Relaxed surfaces of MnAl2Ge (P4/nmm)

Miller indices refer to the conventional cell with roughly a = 3.9 Å, c = 7.3 Å. A slab's termination, or an adsorbate's site, needn't be the most stable one. Unless it was free, the lattice is the bulk crystal's, which may come from another functional.

A (001) slab (8 Al, 4 Ge and 4 Mn atoms, net moment 0.8 μB), relaxed in r2SCAN with the first 6 atoms held:
16
Lattice="3.8694 0 0 0 3.8694 0 0 0 28.2691" pbc="T T F"
Mn 0 0 11.166
Mn 1.935 1.935 11.166
Ge 1.935 0 12.929
Al 0 1.935 13.077
Al 0 0 15.192
Al 1.935 1.935 15.192
Al 0 0 7.098
Al 1.935 1.935 7.098
Al 1.935 0 9.261
Ge 0 1.935 9.348
Al 1.935 0 17.307
Ge 0 1.935 17.491
Mn 0 0 19.257
Mn 1.935 1.935 19.257
Al 0 1.935 21.14
Ge 1.935 0 21.168
